Relaxed structures from a DFT study of these cases:
- MoF6 adsorbed on a full inhibitor layer of aniline (bound by aniline → C6H6N* + ½ H2; 2.0 per nm²) on bare W(110)
- the reaction MoF6 → MoF5* + F* at a full inhibitor layer of aniline (bound by aniline → C6H6N* + ½ H2; 2.0 per nm²) on bare W(110)
- the reaction MoF6 → MoF5* + F* at a full inhibitor layer of aniline (bound by aniline → C6H6N* + ½ H2; 2.0 per nm²), less one molecule per cell, on bare W(110)

They can include metastable forms and reference structures, such as a clean host or a free molecule. Learned potentials proposed many of the starting structures, and made any amorphous part.

A slab (C12F6H12MoN2W84), relaxed in r2SCAN+rVV10 with the first 42 atoms held:
117
Lattice="12.9382 0 0 -5.9863 11.47 0 0 0 25" pbc="T T F"
W 3.862 0.273 6
W 11.586 0.819 6
W 6.373 1.365 6
W 1.159 1.912 6
W 8.883 2.458 6
W 3.669 3.004 6
W -1.545 3.55 6
W 6.179 4.096 6
W 0.965 4.643 6
W 8.69 5.189 6
W 3.476 5.735 6
W -1.738 6.281 6
W 5.986 6.827 6
W 0.772 7.374 6
W 8.497 7.92 6
W 3.283 8.466 6
W -1.931 9.012 6
W 5.793 9.558 6
W 0.579 10.104 6
W -4.635 10.651 6
W 3.09 11.197 6
W 0 0 8.235
W 7.724 0.546 8.235
W 2.51 1.092 8.235
W 10.235 1.639 8.235
W 5.021 2.185 8.235
W -0.193 2.731 8.235
W 7.531 3.277 8.235
W 2.317 3.823 8.235
W 10.042 4.37 8.235
W 4.828 4.916 8.235
W -0.386 5.462 8.235
W 7.338 6.008 8.235
W 2.124 6.554 8.235
W -3.09 7.101 8.235
W 4.635 7.647 8.235
W -0.579 8.193 8.235
W 7.145 8.739 8.235
W 1.931 9.285 8.235
W -3.283 9.832 8.235
W 4.441 10.378 8.235
W -0.772 10.924 8.235
W 8.868 2.482 10.436
W 0.942 4.631 10.447
W 0.782 7.337 10.433
W 3.859 0.259 10.504
W 11.579 0.829 10.464
W 6.368 1.331 10.452
W 1.175 1.906 10.484
W 3.691 3.003 10.498
W -1.556 3.572 10.487
W 6.186 4.081 10.453
W 8.704 5.225 10.469
W 3.479 5.725 10.469
W -1.743 6.285 10.47
W 5.991 6.841 10.492
W 8.503 7.939 10.483
W 3.293 8.481 10.469
W -1.939 9.009 10.469
W 5.79 9.578 10.496
W 0.579 10.085 10.453
W -4.653 10.642 10.488
W 3.089 11.21 10.47
W 7.499 3.25 12.526
W 7.69 0.528 12.592
W 7.397 6.005 12.593
W 2.097 6.579 12.574
W 4.639 7.64 12.629
W -0.539 8.165 12.582
W 1.951 9.29 12.6
W 2.542 1.101 12.693
W 10.164 1.656 12.66
W 5.025 2.145 12.673
W -0.172 2.722 12.691
W 2.259 3.91 12.692
W 10.078 4.4 12.686
W -3.325 9.86 12.669
W 4.429 10.397 12.7
W -0.741 10.872 12.732
W -5.981 11.468 12.707
W 4.957 4.887 12.765
W -0.416 5.446 12.817
W -3.058 7.097 12.762
W 7.13 8.679 12.818
N 3.775 1.841 14.397
N 10.003 3.093 14.409
C 2.652 5.43 14.549
C 4.02 6.063 14.549
C 3.804 3.25 14.65
C 10.978 2.114 14.685
F -0.325 5.482 14.73
F 7.094 8.593 14.738
Mo -1.647 8.863 14.72
C 5.521 11.139 14.737
C 10.496 0.733 14.765
C 2.553 3.977 14.809
F -3.371 9.914 14.777
C 12.895 0.014 14.939
C 0.36 1.381 14.868
C -0.565 2.493 14.851
H 9.144 2.921 14.923
C 5.071 3.877 14.948
H 4.055 7.125 14.859
F -2.872 7.265 14.914
F -0.858 10.753 14.901
C 5.165 5.288 14.996
H 1.855 6.002 15.04
H 4.165 1.241 15.122
H 5.246 10.154 15.12
H 1.374 1.586 15.192
H 9.577 0.547 15.312
H 5.905 3.26 15.266
H -0.345 3.401 15.403
H 6.035 5.785 15.408
H -5.355 10.749 15.352
H 1.824 3.619 15.529
F -0.273 8.15 15.79

A slab (C12F6H12MoN2W84), relaxed in r2SCAN+rVV10 with the first 42 atoms held:
117
Lattice="12.9382 0 0 -5.9863 11.47 0 0 0 25" pbc="T T F"
W 3.862 0.273 6
W 11.586 0.819 6
W 6.373 1.365 6
W 1.159 1.912 6
W 8.883 2.458 6
W 3.669 3.004 6
W -1.545 3.55 6
W 6.179 4.096 6
W 0.965 4.643 6
W 8.69 5.189 6
W 3.476 5.735 6
W -1.738 6.281 6
W 5.986 6.827 6
W 0.772 7.374 6
W 8.497 7.92 6
W 3.283 8.466 6
W -1.931 9.012 6
W 5.793 9.558 6
W 0.579 10.104 6
W -4.635 10.651 6
W 3.09 11.197 6
W 0 0 8.235
W 7.724 0.546 8.235
W 2.51 1.092 8.235
W 10.235 1.639 8.235
W 5.021 2.185 8.235
W -0.193 2.731 8.235
W 7.531 3.277 8.235
W 2.317 3.823 8.235
W 10.042 4.37 8.235
W 4.828 4.916 8.235
W -0.386 5.462 8.235
W 7.338 6.008 8.235
W 2.124 6.554 8.235
W -3.09 7.101 8.235
W 4.635 7.647 8.235
W -0.579 8.193 8.235
W 7.145 8.739 8.235
W 1.931 9.285 8.235
W -3.283 9.832 8.235
W 4.441 10.378 8.235
W -0.772 10.924 8.235
W 6.368 1.333 10.446
W 0.932 4.638 10.448
W 3.322 8.455 10.442
W 3.834 0.29 10.491
W 11.585 0.828 10.472
W 1.161 1.916 10.513
W 8.857 2.464 10.455
W 3.668 3.009 10.5
W -1.579 3.542 10.47
W 6.181 4.082 10.461
W 8.698 5.204 10.469
W 3.47 5.721 10.465
W -1.735 6.291 10.474
W 5.982 6.807 10.479
W 0.785 7.406 10.459
W 8.507 7.925 10.468
W -1.926 9.024 10.484
W 5.804 9.568 10.471
W 0.588 10.093 10.458
W -4.622 10.667 10.499
W 3.083 11.186 10.491
W 7.48 3.269 12.529
W 5.031 2.177 12.633
W -0.431 5.442 12.572
W 7.393 6.012 12.633
W 2.12 6.53 12.582
W -3.075 7.118 12.636
W 4.7 7.631 12.61
W 7.174 8.689 12.61
W -0.78 10.902 12.643
W 12.909 0.009 12.706
W 7.653 0.501 12.723
W 10.157 1.648 12.668
W 2.21 3.894 12.734
W 10.077 4.396 12.726
W -0.538 8.191 12.736
W 2.058 9.22 12.669
W -3.328 9.793 12.681
W 4.508 10.362 12.674
W 2.575 1.082 12.768
W -0.209 2.747 12.756
W 4.938 4.889 12.79
F -3.407 11.031 14.34
N 3.843 1.965 14.367
N 9.963 3.049 14.416
C 3.942 6.142 14.542
C 3.83 3.371 14.613
C 2.578 5.481 14.586
C 10.961 2.086 14.699
Mo 0.652 10.03 14.687
C 5.494 11.116 14.725
C 10.481 0.713 14.765
C 2.541 4.024 14.838
H 3.956 7.211 14.825
F 2.359 8.938 14.81
F -1.03 11.081 14.812
F 7.551 0.402 14.859
C 0.341 1.333 14.906
C -0.581 2.461 14.9
H 9.111 2.862 14.939
F -0.372 8.276 14.856
C 5.063 4.018 14.997
C 5.106 5.419 15.027
C 6.878 11.439 14.956
H 4.159 1.36 15.123
H 1.802 6.04 15.12
H 5.185 10.126 15.078
H 1.351 1.53 15.247
H 9.545 0.525 15.276
H 5.903 3.419 15.33
H 5.955 5.958 15.43
H -5.384 10.7 15.358
H -0.369 3.317 15.532
H 1.893 3.627 15.615
F 0.729 10.019 16.619

A slab (C12F6H12MoN2W84, net moment 1 μB), relaxed in r2SCAN+rVV10 with the first 42 atoms held:
117
Lattice="12.9382 0 0 -5.9863 11.47 0 0 0 25" pbc="T T F"
W 3.862 0.273 6
W 11.586 0.819 6
W 6.373 1.365 6
W 1.159 1.912 6
W 8.883 2.458 6
W 3.669 3.004 6
W -1.545 3.55 6
W 6.179 4.096 6
W 0.965 4.643 6
W 8.69 5.189 6
W 3.476 5.735 6
W -1.738 6.281 6
W 5.986 6.827 6
W 0.772 7.374 6
W 8.497 7.92 6
W 3.283 8.466 6
W -1.931 9.012 6
W 5.793 9.558 6
W 0.579 10.104 6
W -4.635 10.651 6
W 3.09 11.197 6
W 0 0 8.235
W 7.724 0.546 8.235
W 2.51 1.092 8.235
W 10.235 1.639 8.235
W 5.021 2.185 8.235
W -0.193 2.731 8.235
W 7.531 3.277 8.235
W 2.317 3.823 8.235
W 10.042 4.37 8.235
W 4.828 4.916 8.235
W -0.386 5.462 8.235
W 7.338 6.008 8.235
W 2.124 6.554 8.235
W -3.09 7.101 8.235
W 4.635 7.647 8.235
W -0.579 8.193 8.235
W 7.145 8.739 8.235
W 1.931 9.285 8.235
W -3.283 9.832 8.235
W 4.441 10.378 8.235
W -0.772 10.924 8.235
W 6.367 1.333 10.443
W 0.932 4.639 10.448
W 3.318 8.457 10.449
W 3.836 0.288 10.494
W 11.585 0.826 10.469
W 1.162 1.916 10.511
W 8.857 2.464 10.454
W 3.669 3.009 10.499
W -1.578 3.543 10.469
W 6.181 4.082 10.461
W 8.697 5.204 10.468
W 3.47 5.721 10.466
W -1.735 6.292 10.475
W 5.981 6.807 10.481
W 0.784 7.403 10.458
W 8.508 7.924 10.468
W -1.927 9.023 10.482
W 5.804 9.567 10.471
W 0.588 10.091 10.459
W -4.622 10.667 10.497
W 3.084 11.187 10.487
W 7.48 3.267 12.526
W 5.03 2.175 12.631
W -0.432 5.442 12.573
W 7.394 6.014 12.633
W 2.118 6.534 12.584
W -3.07 7.117 12.636
W 4.701 7.631 12.61
W 7.174 8.69 12.609
W -0.773 10.899 12.648
W 12.91 0.01 12.703
W 7.66 0.505 12.722
W 10.159 1.651 12.664
W 2.211 3.893 12.731
W 10.078 4.394 12.725
W -0.545 8.177 12.74
W 2.052 9.224 12.67
W -3.327 9.79 12.679
W 4.503 10.365 12.675
W 2.572 1.081 12.764
W -0.209 2.743 12.753
W 4.939 4.887 12.79
F -3.418 11.032 14.335
N 3.837 1.961 14.363
N 9.961 3.048 14.415
C 3.949 6.138 14.542
C 3.827 3.366 14.611
C 2.582 5.48 14.584
C 10.958 2.085 14.697
Mo 0.656 10.031 14.734
C 5.489 11.114 14.723
F 7.561 0.428 14.847
C 10.478 0.712 14.763
C 2.541 4.023 14.836
H 3.964 7.206 14.828
F -0.374 8.254 14.849
F 2.388 8.946 14.798
F -1.047 11.079 14.79
C 0.337 1.332 14.902
C -0.584 2.46 14.895
H 9.107 2.86 14.934
C 5.062 4.008 14.997
C 5.111 5.409 15.026
C 6.874 11.438 14.951
H 4.153 1.352 15.117
H 1.806 6.041 15.117
H 5.18 10.124 15.078
H 1.348 1.528 15.241
H 9.539 0.523 15.268
H 5.896 3.402 15.332
H 5.961 5.945 15.432
H -5.389 10.699 15.354
H -0.371 3.314 15.53
H 1.89 3.626 15.61
F 0.718 10.047 16.657
